Relaxed structures from a DFT study of NH3 adsorbed on α-quartz SiO2(0001) with 9.7 geminal silanols per nm²

They can include metastable forms and reference structures, such as a clean host or a free molecule. Learned potentials proposed many of the starting structures, and made any amorphous part.

A slab (H31NO84Si35), relaxed in r2SCAN+rVV10 with the first 56 atoms held:
151
Lattice="12.8783 0 0 -6.4392 11.153 0 0 0 26" pbc="T T F"
O 4.898 0.035 5
H 0.004 0.703 5.009
O 0.299 1.628 5
H 8.283 2.296 5.009
O 8.578 3.221 5
H 3.683 3.89 5.009
O 3.978 4.815 5
H -0.916 5.483 5.009
O -0.621 6.408 5
H 7.363 7.076 5.009
O 7.658 8.001 5
H 2.764 8.669 5.009
O 3.058 9.595 5
H -1.836 10.263 5.009
H 6.634 0.006 5.192
H 2.035 1.599 5.192
H 10.314 3.192 5.192
H 5.714 4.786 5.192
H 1.115 6.379 5.192
H -3.485 7.972 5.192
H 4.794 9.565 5.192
O 7.541 0.274 5.441
O 2.942 1.867 5.441
O -1.658 3.46 5.441
O 6.621 5.053 5.441
O 2.022 6.647 5.441
O -2.578 8.24 5.441
O 5.701 9.833 5.441
Si 4.106 0.968 6.098
Si -0.493 2.562 6.098
Si 7.786 4.155 6.098
Si 3.187 5.748 6.098
Si -1.413 7.341 6.098
Si 6.866 8.935 6.098
Si 2.267 10.528 6.098
O 9.677 0.513 6.697
O 5.077 2.107 6.697
O 0.478 3.7 6.697
O 8.757 5.293 6.697
O 4.157 6.887 6.697
O -0.442 8.48 6.697
O -5.042 10.073 6.697
O -0.869 1.538 7.291
O 7.41 3.131 7.291
O 2.81 4.724 7.291
O -1.789 6.317 7.291
O 6.49 7.911 7.291
O 1.891 9.504 7.291
O -2.709 11.097 7.291
Si 10.744 0.739 7.89
Si 6.144 2.333 7.89
Si 1.545 3.926 7.89
Si -3.054 5.519 7.89
Si 5.224 7.113 7.89
Si 0.625 8.706 7.89
Si -3.974 10.299 7.89
O 6.609 0.913 8.485
O 2.026 2.512 8.493
O 10.324 4.096 8.457
O 5.685 5.692 8.494
O 1.103 7.297 8.508
O -3.508 8.875 8.481
O 4.777 10.472 8.482
O 10.051 1.568 9.086
O 5.465 3.165 9.098
O 0.863 4.765 9.089
O 9.149 6.346 9.099
O 4.544 7.946 9.095
O -0.064 9.551 9.091
O -4.637 11.141 9.101
Si 1.761 1.482 9.71
Si 10.011 3.07 9.662
Si 5.409 4.657 9.706
Si 0.827 6.251 9.712
Si -3.775 7.843 9.695
Si 4.504 9.44 9.694
Si -0.095 11.043 9.707
O 8.544 3.318 10.277
O 4.917 0.127 10.428
O 0.299 1.692 10.371
O 3.954 4.846 10.38
O -0.632 6.458 10.375
O 7.644 8.038 10.361
O 3.054 9.642 10.375
O 7.503 0.13 10.809
O 2.895 1.726 10.84
O -1.756 3.281 10.813
O 6.54 4.897 10.838
O 1.96 6.464 10.848
O -2.633 8.089 10.813
O 5.649 9.679 10.808
Si 7.87 4.215 11.438
Si 4.193 1.064 11.537
Si -0.441 2.626 11.465
Si 3.246 5.754 11.517
Si -1.338 7.402 11.481
Si 6.94 8.982 11.469
Si 2.352 10.593 11.479
O 8.934 5.317 11.946
O 9.868 0.528 11.982
O 0.58 3.769 11.954
O 4.322 6.833 12.043
O -0.26 8.489 11.985
O -4.853 10.067 11.963
O 5.234 2.157 12.097
O 7.504 3.316 12.72
O 3.704 0.215 12.827
O -0.857 1.791 12.788
O 2.779 4.896 12.808
O -1.803 6.582 12.795
O 6.48 8.162 12.78
O 1.893 9.774 12.795
Si 10.776 0.881 13.277
Si 6.243 2.502 13.331
Si 1.458 4.089 13.278
Si -3.06 5.673 13.257
Si 5.257 7.238 13.303
Si 0.65 8.86 13.276
Si -3.972 10.43 13.274
O 6.938 1.209 14.022
O -2.325 4.425 13.981
O 6.035 6.034 14.043
O 1.392 7.627 14.009
O -3.221 9.19 13.994
O 5.08 10.778 13.982
H 6.524 0.331 14.141
H 1.593 1.887 14.054
O 1.954 2.794 14.093
H 10.151 3.553 14.16
O 0.579 5.092 14.233
H 5.708 5.114 14.217
H 7.927 6.377 14.247
H 0.981 6.746 14.16
H -3.625 8.313 14.162
H -1.247 9.562 14.237
H 4.672 9.906 14.162
O 1.492 0.131 14.275
H 8.9 1.563 14.285
O 9.853 1.764 14.298
H -0.373 4.891 14.27
O 8.886 6.569 14.257
H 3.376 7.969 14.277
O 4.332 8.155 14.298
O -0.293 9.757 14.272
H -5.895 11.051 14.25
O 5.528 3.481 14.396
H 4.943 3.091 15.153
H 3.063 2.578 15.766
N 3.96 2.508 16.244
H 4.109 1.536 16.484
H 3.905 3.03 17.11

A slab (H31NO84Si35), relaxed in r2SCAN+rVV10 with the first 56 atoms held:
151
Lattice="12.8783 0 0 -6.4392 11.153 0 0 0 26" pbc="T T F"
O 4.898 0.035 5
H 0.004 0.703 5.009
O 0.299 1.628 5
H 8.283 2.296 5.009
O 8.578 3.221 5
H 3.683 3.89 5.009
O 3.978 4.815 5
H -0.916 5.483 5.009
O -0.621 6.408 5
H 7.363 7.076 5.009
O 7.658 8.001 5
H 2.764 8.669 5.009
O 3.058 9.595 5
H -1.836 10.263 5.009
H 6.634 0.006 5.192
H 2.035 1.599 5.192
H 10.314 3.192 5.192
H 5.714 4.786 5.192
H 1.115 6.379 5.192
H -3.485 7.972 5.192
H 4.794 9.565 5.192
O 7.541 0.274 5.441
O 2.942 1.867 5.441
O -1.658 3.46 5.441
O 6.621 5.053 5.441
O 2.022 6.647 5.441
O -2.578 8.24 5.441
O 5.701 9.833 5.441
Si 4.106 0.968 6.098
Si -0.493 2.562 6.098
Si 7.786 4.155 6.098
Si 3.187 5.748 6.098
Si -1.413 7.341 6.098
Si 6.866 8.935 6.098
Si 2.267 10.528 6.098
O 9.677 0.513 6.697
O 5.077 2.107 6.697
O 0.478 3.7 6.697
O 8.757 5.293 6.697
O 4.157 6.887 6.697
O -0.442 8.48 6.697
O -5.042 10.073 6.697
O -0.869 1.538 7.291
O 7.41 3.131 7.291
O 2.81 4.724 7.291
O -1.789 6.317 7.291
O 6.49 7.911 7.291
O 1.891 9.504 7.291
O -2.709 11.097 7.291
Si 10.744 0.739 7.89
Si 6.144 2.333 7.89
Si 1.545 3.926 7.89
Si -3.054 5.519 7.89
Si 5.224 7.113 7.89
Si 0.625 8.706 7.89
Si -3.974 10.299 7.89
O 6.609 0.913 8.485
O 2.026 2.512 8.493
O 10.324 4.096 8.457
O 5.685 5.692 8.494
O 1.103 7.297 8.508
O -3.508 8.875 8.481
O 4.777 10.472 8.483
O 10.05 1.568 9.086
O 5.465 3.165 9.098
O 0.863 4.765 9.089
O 9.149 6.346 9.099
O 4.544 7.946 9.095
O -0.064 9.551 9.091
O -4.637 11.141 9.101
Si 1.761 1.482 9.71
Si 10.012 3.07 9.662
Si 5.409 4.657 9.706
Si 0.827 6.251 9.712
Si -3.775 7.843 9.695
Si 4.503 9.44 9.694
Si -0.095 11.043 9.707
O 8.545 3.318 10.277
O 4.916 0.126 10.427
O 0.299 1.692 10.371
O 3.954 4.845 10.379
O -0.633 6.457 10.375
O 7.644 8.038 10.361
O 3.053 9.642 10.375
O 7.503 0.129 10.809
O 2.895 1.726 10.84
O -1.755 3.281 10.813
O 6.541 4.898 10.837
O 1.96 6.463 10.848
O -2.633 8.089 10.813
O 5.649 9.678 10.809
Si 7.87 4.216 11.438
Si 4.193 1.064 11.536
Si -0.441 2.626 11.465
Si 3.246 5.753 11.517
Si -1.338 7.401 11.481
Si 6.94 8.981 11.469
Si 2.352 10.593 11.479
O 8.934 5.318 11.946
O 9.868 0.527 11.982
O 0.58 3.769 11.955
O 4.322 6.832 12.042
O -0.259 8.489 11.985
O -4.853 10.066 11.964
O 5.235 2.157 12.095
O 7.503 3.318 12.721
O 3.704 0.215 12.827
O -0.857 1.79 12.787
O 2.779 4.895 12.808
O -1.802 6.582 12.795
O 6.48 8.16 12.78
O 1.894 9.774 12.794
Si 10.776 0.88 13.277
Si 6.243 2.501 13.329
Si 1.458 4.089 13.279
Si -3.06 5.673 13.257
Si 5.257 7.236 13.303
Si 0.65 8.859 13.276
Si -3.972 10.429 13.274
O 6.94 1.207 14.018
O -2.325 4.425 13.981
O 6.033 6.032 14.043
O 1.392 7.626 14.009
O -3.22 9.19 13.995
O 5.08 10.778 13.981
H 6.526 0.33 14.139
H 1.592 1.888 14.054
O 1.954 2.794 14.094
H 10.15 3.552 14.16
O 0.579 5.092 14.233
H 5.705 5.113 14.219
H 7.928 6.376 14.248
H 0.981 6.745 14.16
H -3.625 8.313 14.162
H -1.246 9.561 14.237
H 4.672 9.906 14.162
O 1.493 0.13 14.276
H 8.9 1.562 14.285
O 9.853 1.764 14.298
H -0.372 4.89 14.271
O 8.886 6.569 14.257
H 3.376 7.968 14.278
O 4.332 8.155 14.298
O -0.293 9.756 14.272
H -5.895 11.051 14.251
O 5.526 3.475 14.398
H 4.945 3.072 15.15
H 3.068 2.543 15.765
N 3.969 2.45 16.23
H 4.118 1.467 16.422
H 3.924 2.93 17.12
